Relaxed structures: monolayer SnO on ZrTe2

The learned potential PET-MAD placed the sheet on the contact. DFT then relaxed the sheet and the contact's outer planes.

The sheet on a slab of the contact (O30Sn30Te60Zr30), relaxed in r2SCAN+rVV10:
150
Lattice="3.7549 11.2646 0 -18.7744 0 0 0 0 30.6063" pbc="T T F"
Te -6.258 0 7.141
Te -2.253 0.751 7.141
Te -17.022 1.502 7.141
Te -13.017 2.253 7.141
Te -9.012 3.004 7.141
Te -5.006 3.755 7.141
Te -1.001 4.506 7.141
Te -15.771 5.257 7.141
Te -11.765 6.008 7.141
Te -7.76 6.759 7.141
Te -3.755 7.51 7.141
Te 0.25 8.261 7.141
Te -14.519 9.012 7.141
Te -10.514 9.763 7.141
Te -6.508 10.514 7.141
Zr -12.516 0 8.896
Zr -8.511 0.751 8.896
Zr -4.506 1.502 8.896
Zr -0.501 2.253 8.896
Zr -15.27 3.004 8.896
Zr -11.265 3.755 8.896
Zr -7.259 4.506 8.896
Zr -3.254 5.257 8.896
Zr 0.751 6.008 8.896
Zr -14.018 6.759 8.896
Zr -10.013 7.51 8.896
Zr -6.008 8.261 8.896
Zr -2.003 9.012 8.896
Zr 2.003 9.763 8.896
Zr -12.767 10.514 8.896
Te 0 0 10.644
Te -14.769 0.751 10.644
Te -10.764 1.502 10.644
Te -6.759 2.253 10.644
Te -2.754 3.004 10.644
Te 1.252 3.755 10.644
Te -13.518 4.506 10.644
Te -9.512 5.257 10.644
Te -5.507 6.008 10.644
Te -1.502 6.759 10.644
Te 2.503 7.51 10.644
Te -12.266 8.261 10.644
Te -8.261 9.012 10.644
Te -4.255 9.763 10.644
Te -0.25 10.514 10.644
Te -6.237 0.004 13.825
Te -2.204 0.756 13.849
Te -9.008 2.978 13.846
Te -4.977 3.748 13.815
Te -0.941 4.503 13.833
Te -7.749 6.745 13.845
Te -3.72 7.517 13.813
Te 0.313 8.276 13.834
Te -16.982 1.482 13.893
Te -13.005 2.217 13.891
Te -15.711 5.24 13.873
Te -11.737 5.983 13.882
Te -14.467 9.008 13.886
Te -10.5 9.74 13.899
Te -6.512 10.498 13.856
Zr -3.186 5.257 15.547
Zr -8.474 0.718 15.589
Zr -4.457 1.5 15.572
Zr -0.448 2.256 15.614
Zr -15.222 2.979 15.65
Zr -11.22 3.707 15.625
Zr -7.205 4.474 15.57
Zr 0.822 6.015 15.581
Zr -13.956 6.741 15.633
Zr -9.959 7.467 15.632
Zr -5.952 8.231 15.578
Zr -1.94 9.013 15.557
Zr 2.061 9.771 15.607
Zr -8.729 11.219 15.647
Zr -12.723 10.495 15.663
Te -6.692 2.215 17.32
Te -2.697 3.01 17.317
Te -9.416 5.19 17.346
Te -5.409 5.967 17.298
Te -1.414 6.758 17.304
Te -4.162 9.721 17.325
Te -0.183 10.508 17.337
Te -18.717 0.003 17.398
Te -14.701 0.719 17.423
Te -10.689 1.443 17.376
Te -17.462 3.77 17.36
Te -13.439 4.472 17.382
Te -16.19 7.511 17.363
Te -12.175 8.22 17.406
Te -8.155 8.947 17.375
Sn -13.329 2.376 20.916
Sn -17.148 2.341 21.021
Sn -9.516 2.437 20.998
Sn 1.636 6.117 20.963
Sn -13.315 6.185 20.965
Sn -13.351 9.912 21.039
Sn -9.602 9.88 21.033
Sn -5.842 9.872 21.015
Sn -2.078 9.899 21.01
Sn 1.676 9.924 21.026
Sn -2.143 6.086 21.107
Sn -9.541 6.193 21.111
Sn -5.785 2.439 21.151
Sn -2.106 2.382 21.166
Sn -5.847 6.132 21.196
O -13.33 0.526 22.138
O -9.569 0.524 22.123
O -15.215 2.38 22.096
O -11.442 2.403 22.084
O -17.106 4.244 22.148
O -13.333 4.266 22.071
O -15.226 6.134 22.092
O 1.662 8.003 22.13
O -17.107 0.506 22.247
O -5.832 0.504 22.219
O -9.575 4.284 22.226
O -0.214 6.118 22.188
O -11.462 6.164 22.204
O -13.351 8.026 22.196
O -2.086 8.011 22.19
O -15.232 9.893 22.217
O -11.471 9.91 22.222
O -7.708 9.913 22.191
O -3.954 9.898 22.17
O -0.209 9.886 22.186
O -2.096 0.491 22.296
O -7.696 2.405 22.258
O -0.21 2.373 22.286
O -5.83 8.045 22.29
O -9.585 8.054 22.295
O -3.959 2.387 22.387
O -5.836 4.275 22.398
O -2.091 4.255 22.351
O -3.968 6.142 22.36
O -7.714 6.167 22.376
Sn -15.19 0.547 23.348
Sn -11.448 0.556 23.303
Sn -15.2 4.259 23.268
Sn -11.498 4.252 23.314
Sn -15.249 7.979 23.328
Sn -0.195 8.004 23.343
Sn -3.982 0.446 23.446
Sn -7.729 0.496 23.363
Sn -0.197 0.477 23.438
Sn -0.154 4.271 23.417
Sn -11.497 8.034 23.405
Sn -3.931 8.074 23.426
Sn -7.753 4.254 23.492
Sn -7.709 8.095 23.465
Sn -3.948 4.27 23.556

The sheet on a slab of the contact (O28Sn28Te60Zr30), relaxed in r2SCAN+rVV10:
146
Lattice="3.7549 11.2646 0 -15.0195 7.5097 0 0 0 30.9111" pbc="T T F"
Te -0.417 2.253 7.184
Te -6.675 4.506 7.184
Te -2.921 5.257 7.184
Te 0.834 6.008 7.184
Te -12.933 6.759 7.184
Te -9.179 7.51 7.184
Te -5.424 8.261 7.184
Te -1.669 9.012 7.184
Te 2.086 9.763 7.184
Te -11.682 10.514 7.184
Te -7.927 11.265 7.184
Te -4.172 12.016 7.184
Te -0.417 12.767 7.184
Te -10.43 14.269 7.184
Te -6.675 15.02 7.184
Zr -4.589 3.755 9.004
Zr -0.834 4.506 9.004
Zr -10.847 6.008 9.004
Zr -7.093 6.759 9.004
Zr -3.338 7.51 9.004
Zr 0.417 8.261 9.004
Zr -13.351 9.012 9.004
Zr -9.596 9.763 9.004
Zr -5.841 10.514 9.004
Zr -2.086 11.265 9.004
Zr 1.669 12.016 9.004
Zr -12.099 12.767 9.004
Zr -8.344 13.518 9.004
Zr -4.589 14.268 9.004
Zr -10.847 16.521 9.004
Te 0 0 10.814
Te -2.503 3.004 10.814
Te 1.252 3.755 10.814
Te -8.761 5.257 10.814
Te -5.006 6.008 10.814
Te -1.252 6.759 10.814
Te 2.503 7.51 10.814
Te -11.265 8.261 10.814
Te -7.51 9.012 10.814
Te -3.755 9.763 10.814
Te 0 10.514 10.814
Te -10.013 12.016 10.814
Te -6.258 12.767 10.814
Te -2.503 13.518 10.814
Te -8.761 15.77 10.814
Te -0.375 2.227 13.994
Te -6.678 4.47 14.022
Te -2.9 5.216 13.984
Te 0.884 5.982 14.004
Te -5.434 8.216 14.011
Te -1.653 8.962 13.979
Te 2.131 9.724 14.005
Te -11.646 10.501 14.041
Te -4.183 11.989 14.008
Te -0.404 12.732 13.974
Te -12.896 6.733 14.055
Te -9.176 7.481 14.059
Te -7.924 11.253 14.05
Te -10.385 14.258 14.055
Te -6.662 15.003 14.067
Zr -4.554 3.691 15.797
Zr -0.789 4.464 15.795
Zr -7.065 6.692 15.845
Zr -3.312 7.44 15.789
Zr 0.451 8.212 15.801
Zr -13.321 8.981 15.84
Zr -5.824 10.448 15.827
Zr -2.072 11.194 15.773
Zr 1.691 11.966 15.78
Zr -10.81 5.966 15.893
Zr -9.569 9.722 15.87
Zr -12.047 12.745 15.851
Zr -8.297 13.486 15.889
Zr -4.552 14.21 15.856
Zr -10.807 16.492 15.866
Te -2.445 2.933 17.591
Te -4.944 5.914 17.635
Te -1.21 6.692 17.613
Te -3.707 9.662 17.603
Te 0.028 10.447 17.586
Te -13.724 11.226 17.634
Te -2.43 13.41 17.613
Te -11.249 18.741 17.634
Te -8.701 5.171 17.701
Te -11.235 8.213 17.684
Te -7.461 8.92 17.663
Te -9.963 11.962 17.685
Te -6.19 12.667 17.672
Te -12.488 14.978 17.663
Te -8.722 15.718 17.719
Sn -10.595 10.402 21.241
Sn -6.774 10.458 21.242
Sn -10.572 6.653 21.327
Sn -6.801 6.659 21.305
Sn -3.051 6.669 21.32
Sn 0.689 6.68 21.298
Sn -10.563 14.209 21.265
Sn -6.776 14.225 21.309
Sn 0.642 2.87 21.366
Sn -2.994 10.484 21.358
Sn 0.73 10.464 21.438
Sn -3.022 14.206 21.418
Sn -10.572 17.937 21.405
Sn -3.073 2.899 21.46
O -6.793 8.575 22.415
O -8.684 10.436 22.369
O -10.572 12.3 22.386
O -6.801 12.322 22.438
O -12.443 14.177 22.44
O -8.684 14.189 22.438
O 0.692 4.791 22.467
O -12.438 6.666 22.548
O -8.679 6.683 22.484
O -4.923 6.691 22.487
O -1.174 6.678 22.485
O 0.702 8.541 22.521
O -10.562 8.553 22.46
O -3.04 8.569 22.472
O -12.453 10.414 22.457
O -4.913 10.457 22.454
O -4.922 14.204 22.542
O -10.569 16.041 22.525
O -6.803 16.065 22.534
O -1.185 2.912 22.614
O -6.792 4.823 22.562
O -3.047 4.815 22.555
O -14.323 8.541 22.593
O -1.158 10.445 22.592
O 2.588 10.422 22.626
O -3.039 12.325 22.588
O -4.927 2.933 22.651
O 0.706 12.308 22.668
Sn -8.665 8.591 23.601
Sn -4.933 8.583 23.626
Sn -12.426 12.299 23.606
Sn -8.7 12.293 23.575
Sn -8.684 4.83 23.707
Sn -1.153 4.831 23.704
Sn -4.921 4.861 23.74
Sn -1.183 8.532 23.69
Sn 2.577 8.491 23.702
Sn -12.404 8.564 23.689
Sn -4.963 12.306 23.678
Sn -8.686 16.027 23.686
Sn -1.155 1.037 23.806
Sn -1.191 12.305 23.805
